Relaxed structures from a DFT study of CH3CH(CH3)NCHCHNC(CH)CH3 adsorbed on Al/Ni-terminated NiAl(110)

They can include metastable forms and reference structures, such as a clean host or a free molecule. Learned potentials proposed many of the starting structures, and made any amorphous part.

A slab (Al56C8H13N2Ni56), relaxed in rev-vdW-DF2 with the first 56 atoms held:
135
Lattice="14.112 0 0 -4.704 11.6418 0 0 0 25" pbc="T T F"
Ni 0 0 6
Ni 7.056 0 6
Al 4.704 0.832 6
Al 11.76 0.832 6
Ni 2.352 1.663 6
Ni 9.408 1.663 6
Al 0 2.495 6
Al 7.056 2.495 6
Ni 4.704 3.326 6
Ni 11.76 3.326 6
Al 2.352 4.158 6
Al 9.408 4.158 6
Ni 0 4.989 6
Ni 7.056 4.989 6
Al -2.352 5.821 6
Al 4.704 5.821 6
Ni 2.352 6.652 6
Ni 9.408 6.652 6
Al 0 7.484 6
Al 7.056 7.484 6
Ni -2.352 8.316 6
Ni 4.704 8.316 6
Al 2.352 9.147 6
Al 9.408 9.147 6
Ni 0 9.979 6
Ni 7.056 9.979 6
Al -2.352 10.81 6
Al 4.704 10.81 6
Ni 3.528 0 8.037
Ni 10.584 0 8.037
Al 1.176 0.832 8.037
Al 8.232 0.832 8.037
Ni 5.88 1.663 8.037
Ni 12.936 1.663 8.037
Al 3.528 2.495 8.037
Al 10.584 2.495 8.037
Ni 1.176 3.326 8.037
Ni 8.232 3.326 8.037
Al -1.176 4.158 8.037
Al 5.88 4.158 8.037
Ni 3.528 4.989 8.037
Ni 10.584 4.989 8.037
Al 1.176 5.821 8.037
Al 8.232 5.821 8.037
Ni -1.176 6.652 8.037
Ni 5.88 6.652 8.037
Al 3.528 7.484 8.037
Al 10.584 7.484 8.037
Ni 1.176 8.316 8.037
Ni 8.232 8.316 8.037
Al -1.176 9.147 8.037
Al 5.88 9.147 8.037
Ni -3.528 9.979 8.037
Ni 3.528 9.979 8.037
Al 1.176 10.81 8.037
Al 8.232 10.81 8.037
Ni 0.009 0.023 10.042
Ni 2.352 1.674 10.047
Ni 4.686 3.315 10.032
Ni 0.018 5.004 10.034
Al -2.327 5.85 10.05
Ni 2.346 6.636 10.041
Al 0.019 7.5 10.046
Ni -2.319 8.359 10.002
Ni -0.004 9.985 10.038
Al 4.686 10.796 10.04
Ni 2.327 11.606 10.018
Al 4.693 0.828 10.062
Al 11.769 0.836 10.059
Ni 9.416 1.664 10.095
Al 0.002 2.51 10.058
Al 7.042 2.469 10.075
Ni 11.737 3.352 10.124
Al 2.349 4.154 10.059
Ni 7.027 4.955 10.058
Al 4.699 5.809 10.082
Al 7.069 7.483 10.079
Ni 4.711 8.285 10.058
Al 2.345 9.127 10.056
Al 9.402 9.161 10.086
Ni 7.057 9.975 10.051
Al -2.349 10.831 10.064
Al 9.425 4.151 10.151
Ni 9.41 6.639 10.159
Ni 3.527 0.014 12.003
Ni 5.833 1.61 12.002
Ni 12.953 1.701 11.988
Ni 1.192 3.332 11.996
Ni 3.483 4.965 11.993
Ni -1.088 6.723 11.977
Ni 1.17 8.312 11.998
Ni 3.505 9.915 11.984
Ni -3.503 10.051 12
Ni 5.855 11.615 11.951
Al 8.174 0.72 12.109
Ni 8.13 3.223 12.072
Ni 10.77 5.193 12.109
Al 8.124 5.671 12.057
Ni 5.876 6.669 12.074
Al 10.668 7.621 12.072
Ni 8.226 8.433 12.128
Al 5.851 9.181 12.13
Al 1.179 0.864 12.214
Al 10.594 2.417 12.214
Al 3.519 2.489 12.22
Al 5.808 4.116 12.176
Al -1.104 4.185 12.159
Al 1.187 5.825 12.225
Al 3.502 7.456 12.187
Al -1.16 9.186 12.211
Al 1.163 10.787 12.208
Al 8.235 10.883 12.173
C 6.803 7.695 13.518
N 9.524 3.195 13.641
N 8.582 6.111 13.834
C 10.319 4.362 13.944
C 9.854 5.692 14.135
C 8.048 7.346 14.142
H 6.258 8.388 14.196
H 8.621 1.514 14.458
H 11.232 4.151 14.517
H 10.509 6.346 14.725
C 9.1 2.43 14.861
H 7.191 3.452 15.03
H 11.043 1.47 15.118
H 9.634 8.319 15.265
C 8.565 8.076 15.355
H 8.024 9.02 15.495
C 10.28 1.983 15.725
C 8.054 3.195 15.663
H 8.474 4.127 16.073
H 10.754 2.828 16.247
H 8.435 7.449 16.254
H 9.924 1.28 16.493
H 7.7 2.582 16.506

A slab (Al56C8H13N2Ni56), relaxed in rev-vdW-DF2 with the first 56 atoms held:
135
Lattice="14.112 0 0 -4.704 11.6418 0 0 0 25" pbc="T T F"
Ni 0 0 6
Ni 7.056 0 6
Al 4.704 0.832 6
Al 11.76 0.832 6
Ni 2.352 1.663 6
Ni 9.408 1.663 6
Al 0 2.495 6
Al 7.056 2.495 6
Ni 4.704 3.326 6
Ni 11.76 3.326 6
Al 2.352 4.158 6
Al 9.408 4.158 6
Ni 0 4.989 6
Ni 7.056 4.989 6
Al -2.352 5.821 6
Al 4.704 5.821 6
Ni 2.352 6.652 6
Ni 9.408 6.652 6
Al 0 7.484 6
Al 7.056 7.484 6
Ni -2.352 8.316 6
Ni 4.704 8.316 6
Al 2.352 9.147 6
Al 9.408 9.147 6
Ni 0 9.979 6
Ni 7.056 9.979 6
Al -2.352 10.81 6
Al 4.704 10.81 6
Ni 3.528 0 8.037
Ni 10.584 0 8.037
Al 1.176 0.832 8.037
Al 8.232 0.832 8.037
Ni 5.88 1.663 8.037
Ni 12.936 1.663 8.037
Al 3.528 2.495 8.037
Al 10.584 2.495 8.037
Ni 1.176 3.326 8.037
Ni 8.232 3.326 8.037
Al -1.176 4.158 8.037
Al 5.88 4.158 8.037
Ni 3.528 4.989 8.037
Ni 10.584 4.989 8.037
Al 1.176 5.821 8.037
Al 8.232 5.821 8.037
Ni -1.176 6.652 8.037
Ni 5.88 6.652 8.037
Al 3.528 7.484 8.037
Al 10.584 7.484 8.037
Ni 1.176 8.316 8.037
Ni 8.232 8.316 8.037
Al -1.176 9.147 8.037
Al 5.88 9.147 8.037
Ni -3.528 9.979 8.037
Ni 3.528 9.979 8.037
Al 1.176 10.81 8.037
Al 8.232 10.81 8.037
Ni 7.066 0.007 10.023
Al 4.72 0.85 10.038
Ni 9.395 1.647 10.028
Ni 2.363 1.672 10.045
Al 0.006 2.497 10.044
Al 7.05 2.488 10.041
Ni 4.718 3.34 10.05
Ni 7.066 4.985 10.045
Al 4.709 5.817 10.036
Ni 2.369 6.656 10.031
Al 0.007 7.521 10.044
Al 7.056 7.474 10.049
Ni 4.687 8.307 10.027
Al 9.403 9.148 10.024
Ni 7.023 9.99 10.015
Ni 9.402 11.641 10.042
Al 11.753 0.817 10.064
Ni 11.724 3.325 10.084
Al 2.367 4.151 10.06
Al 9.405 4.165 10.075
Ni 0.009 5.041 10.078
Al 2.333 9.15 10.075
Ni -0.036 9.983 10.084
Al -2.367 10.823 10.073
Al 4.683 10.796 10.057
Al -2.352 5.822 10.181
Ni 9.467 6.666 10.208
Ni -2.36 8.296 10.167
Ni 8.147 8.453 11.896
Ni 3.57 0.109 11.961
Ni 12.966 1.632 11.977
Ni 5.899 1.685 11.988
Ni 1.201 3.275 11.992
Ni 8.194 3.251 11.962
Ni 3.61 4.985 11.983
Ni 5.84 6.638 11.96
Ni 1.214 8.285 12.041
Ni -3.627 9.965 11.973
Ni 3.503 9.967 11.998
Ni 5.849 11.555 11.985
Al -1.115 4.068 12.083
Al 1.346 5.72 12.148
Ni -0.835 6.622 12.078
Al 1.189 10.856 12.133
Al 1.188 0.809 12.188
Al 8.218 0.793 12.206
Al 10.577 2.289 12.168
Al 3.552 2.529 12.205
Al 5.91 4.151 12.214
Ni 10.548 4.622 12.165
Al 8.159 5.841 12.178
Al 3.539 7.482 12.207
Al 5.827 9.115 12.191
Al -1.286 9.359 12.221
Al 8.2 10.841 12.207
Al 10.444 7.561 12.467
N -2.255 6.65 13.603
C -0.436 8.222 13.592
N 9.178 6.443 13.727
C 11.35 5.364 13.947
C 9.942 5.249 13.992
C -1.042 7.057 14.131
H 0.423 8.554 14.195
H 11.976 4.69 14.537
H 8.025 7.976 14.487
H 9.481 4.451 14.582
C 8.575 7.12 14.923
H 6.794 5.871 14.953
H -0.202 5.29 15.11
C -0.464 6.337 15.324
H 10.31 8.378 15.343
C 7.572 6.227 15.646
H 0.452 6.845 15.65
C 9.651 7.663 15.861
H 8.056 5.354 16.11
H -1.186 6.34 16.158
H 10.269 6.848 16.272
H 7.077 6.795 16.448
H 9.182 8.186 16.707

A slab (Al56C8H13N2Ni56), relaxed in rev-vdW-DF2 with the first 56 atoms held:
135
Lattice="14.112 0 0 -4.704 11.6418 0 0 0 25" pbc="T T F"
Ni 0 0 6
Ni 7.056 0 6
Al 4.704 0.832 6
Al 11.76 0.832 6
Ni 2.352 1.663 6
Ni 9.408 1.663 6
Al 0 2.495 6
Al 7.056 2.495 6
Ni 4.704 3.326 6
Ni 11.76 3.326 6
Al 2.352 4.158 6
Al 9.408 4.158 6
Ni 0 4.989 6
Ni 7.056 4.989 6
Al -2.352 5.821 6
Al 4.704 5.821 6
Ni 2.352 6.652 6
Ni 9.408 6.652 6
Al 0 7.484 6
Al 7.056 7.484 6
Ni -2.352 8.316 6
Ni 4.704 8.316 6
Al 2.352 9.147 6
Al 9.408 9.147 6
Ni 0 9.979 6
Ni 7.056 9.979 6
Al -2.352 10.81 6
Al 4.704 10.81 6
Ni 3.528 0 8.037
Ni 10.584 0 8.037
Al 1.176 0.832 8.037
Al 8.232 0.832 8.037
Ni 5.88 1.663 8.037
Ni 12.936 1.663 8.037
Al 3.528 2.495 8.037
Al 10.584 2.495 8.037
Ni 1.176 3.326 8.037
Ni 8.232 3.326 8.037
Al -1.176 4.158 8.037
Al 5.88 4.158 8.037
Ni 3.528 4.989 8.037
Ni 10.584 4.989 8.037
Al 1.176 5.821 8.037
Al 8.232 5.821 8.037
Ni -1.176 6.652 8.037
Ni 5.88 6.652 8.037
Al 3.528 7.484 8.037
Al 10.584 7.484 8.037
Ni 1.176 8.316 8.037
Ni 8.232 8.316 8.037
Al -1.176 9.147 8.037
Al 5.88 9.147 8.037
Ni -3.528 9.979 8.037
Ni 3.528 9.979 8.037
Al 1.176 10.81 8.037
Al 8.232 10.81 8.037
Ni 9.394 1.661 10.038
Al 2.361 4.217 10.023
Ni -0.015 4.982 10.031
Ni 7.072 4.995 10.023
Al 4.728 5.848 10.041
Ni 9.41 6.635 10.037
Ni 2.369 6.689 10.041
Ni -2.353 8.275 10.009
Ni 4.721 8.339 10.044
Al 9.388 9.111 10.027
Al 4.686 10.817 10.038
Ni 7.044 0.042 10.063
Al 4.688 0.825 10.136
Al 11.767 0.819 10.097
Ni 2.389 1.707 10.104
Al -0.031 2.489 10.07
Al 7.037 2.499 10.106
Ni 4.691 3.323 10.08
Ni 11.76 3.271 10.091
Al 9.41 4.147 10.066
Al 11.749 5.786 10.06
Al 0.005 7.46 10.062
Al 7.062 7.488 10.063
Al 2.365 9.165 10.059
Ni -0.009 9.975 10.078
Ni 7.054 9.993 10.072
Al -2.339 10.818 10.071
Ni 9.41 11.601 10.096
Ni 1.192 3.453 11.902
Ni -3.553 9.843 11.884
Al 1.146 0.971 12.016
Ni 8.239 3.364 12.007
Ni 10.582 4.965 12.004
Ni 3.56 5.087 11.954
Ni -1.188 6.554 11.985
Ni 5.892 6.692 11.994
Ni 1.202 8.295 11.979
Ni 8.243 8.303 11.997
Ni 3.572 9.996 11.998
Ni 5.794 11.617 11.958
Ni 12.877 1.644 12.139
Ni 5.85 1.681 12.12
Al 5.915 4.236 12.112
Al -1.179 8.944 12.14
Al 1.271 10.742 12.133
Al 8.209 0.859 12.214
Al 10.532 2.489 12.195
Al 3.468 2.675 12.191
Al -1.181 4.117 12.203
Al 8.241 5.829 12.208
Al 1.191 5.851 12.198
Al 10.58 7.424 12.206
Al 3.548 7.529 12.205
Al 5.899 9.154 12.216
Ni -1.089 11.287 12.162
Al 8.237 10.77 12.274
N 4.354 1.849 13.67
N 1.493 0.522 13.806
C 13.222 0.581 13.811
C 4.02 0.495 13.981
C -1.976 11.552 14.084
C 0.33 0.285 14.468
H 12.36 0.563 14.489
H 4.899 3.682 14.48
H 0.079 11.593 14.555
H -2.009 10.617 14.655
H 6.788 2.113 14.92
C 4.688 2.671 14.884
H 2.597 3.154 15.262
C 5.935 2.183 15.613
H -4.097 10.217 15.737
C 3.477 2.784 15.809
C -4.332 11.293 15.827
H 5.78 1.2 16.084
H 3.227 1.807 16.253
H 8.81 11.38 16.328
H 6.197 2.892 16.411
H 1.152 0.109 16.456
H 3.697 3.481 16.632

A slab (Al56C8H13N2Ni56), relaxed in rev-vdW-DF2 with the first 56 atoms held:
135
Lattice="14.112 0 0 -4.704 11.6418 0 0 0 25" pbc="T T F"
Ni 0 0 6
Ni 7.056 0 6
Al 4.704 0.832 6
Al 11.76 0.832 6
Ni 2.352 1.663 6
Ni 9.408 1.663 6
Al 0 2.495 6
Al 7.056 2.495 6
Ni 4.704 3.326 6
Ni 11.76 3.326 6
Al 2.352 4.158 6
Al 9.408 4.158 6
Ni 0 4.989 6
Ni 7.056 4.989 6
Al -2.352 5.821 6
Al 4.704 5.821 6
Ni 2.352 6.652 6
Ni 9.408 6.652 6
Al 0 7.484 6
Al 7.056 7.484 6
Ni -2.352 8.316 6
Ni 4.704 8.316 6
Al 2.352 9.147 6
Al 9.408 9.147 6
Ni 0 9.979 6
Ni 7.056 9.979 6
Al -2.352 10.81 6
Al 4.704 10.81 6
Ni 3.528 0 8.037
Ni 10.584 0 8.037
Al 1.176 0.832 8.037
Al 8.232 0.832 8.037
Ni 5.88 1.663 8.037
Ni 12.936 1.663 8.037
Al 3.528 2.495 8.037
Al 10.584 2.495 8.037
Ni 1.176 3.326 8.037
Ni 8.232 3.326 8.037
Al -1.176 4.158 8.037
Al 5.88 4.158 8.037
Ni 3.528 4.989 8.037
Ni 10.584 4.989 8.037
Al 1.176 5.821 8.037
Al 8.232 5.821 8.037
Ni -1.176 6.652 8.037
Ni 5.88 6.652 8.037
Al 3.528 7.484 8.037
Al 10.584 7.484 8.037
Ni 1.176 8.316 8.037
Ni 8.232 8.316 8.037
Al -1.176 9.147 8.037
Al 5.88 9.147 8.037
Ni -3.528 9.979 8.037
Ni 3.528 9.979 8.037
Al 1.176 10.81 8.037
Al 8.232 10.81 8.037
Al 4.699 0.829 10.044
Al 11.766 0.838 10.041
Ni 2.341 1.654 10.045
Ni 9.421 1.679 10.028
Al -0.016 2.477 10.037
Ni 4.71 3.327 10.042
Ni 11.75 3.319 10.023
Ni 7.089 4.978 10.015
Al 4.709 5.82 10.024
Ni 9.425 6.661 10.027
Al -0.007 7.447 10.044
Al 7.056 7.494 10.049
Ni -2.368 8.312 10.031
Al 9.403 9.151 10.036
Ni 7.046 9.983 10.045
Ni 9.394 11.628 10.05
Ni 7.093 0.001 10.084
Al 7.063 2.509 10.064
Al 2.367 4.145 10.073
Al 9.429 4.172 10.057
Ni 0.036 4.984 10.084
Al -2.333 5.817 10.075
Ni -0.009 9.927 10.078
Al -2.367 10.817 10.06
Al 4.707 10.803 10.075
Ni 2.36 6.672 10.167
Ni 4.645 8.302 10.207
Al 2.353 9.146 10.181
Ni 5.965 6.515 11.896
Ni 3.503 0.051 11.992
Ni 10.622 0.075 11.962
Ni 12.917 1.641 11.988
Ni 5.85 1.693 11.977
Ni 1.134 3.216 11.961
Ni 8.264 3.413 11.985
Ni 3.628 5.003 11.973
Ni 10.609 5.001 11.998
Ni -1.214 6.683 12.041
Ni 8.272 8.33 11.96
Ni -3.61 9.982 11.983
Al -1.189 4.112 12.133
Ni 0.835 8.345 12.078
Al -1.346 9.248 12.148
Al 1.115 10.9 12.083
Al 1.152 0.797 12.205
Al 8.239 1.037 12.168
Al 3.517 2.517 12.188
Al 10.598 2.533 12.206
Al 5.912 4.127 12.207
Al 1.286 5.609 12.221
Al 8.286 5.853 12.19
Al 10.573 7.486 12.207
Al 5.953 9.127 12.178
Ni 3.565 10.347 12.165
Al 8.202 10.817 12.214
Al 3.668 7.407 12.467
C 0.437 6.747 13.592
N 2.255 8.318 13.603
N 4.935 8.525 13.726
C 2.763 9.604 13.947
C 4.171 9.718 13.993
C 1.042 7.911 14.132
H -0.423 6.414 14.195
H 6.092 6.993 14.483
H 2.138 10.278 14.537
H 4.633 10.516 14.583
C 5.538 7.846 14.921
H 7.313 9.104 14.959
H 0.205 9.679 15.111
H 3.809 6.578 15.333
C 0.465 8.631 15.325
H -0.452 8.124 15.65
C 6.537 8.739 15.65
C 4.462 7.296 15.854
H 6.048 9.608 16.118
H 1.187 8.627 16.158
H 3.838 8.106 16.264
H 7.034 8.169 16.448
H 4.931 6.774 16.701
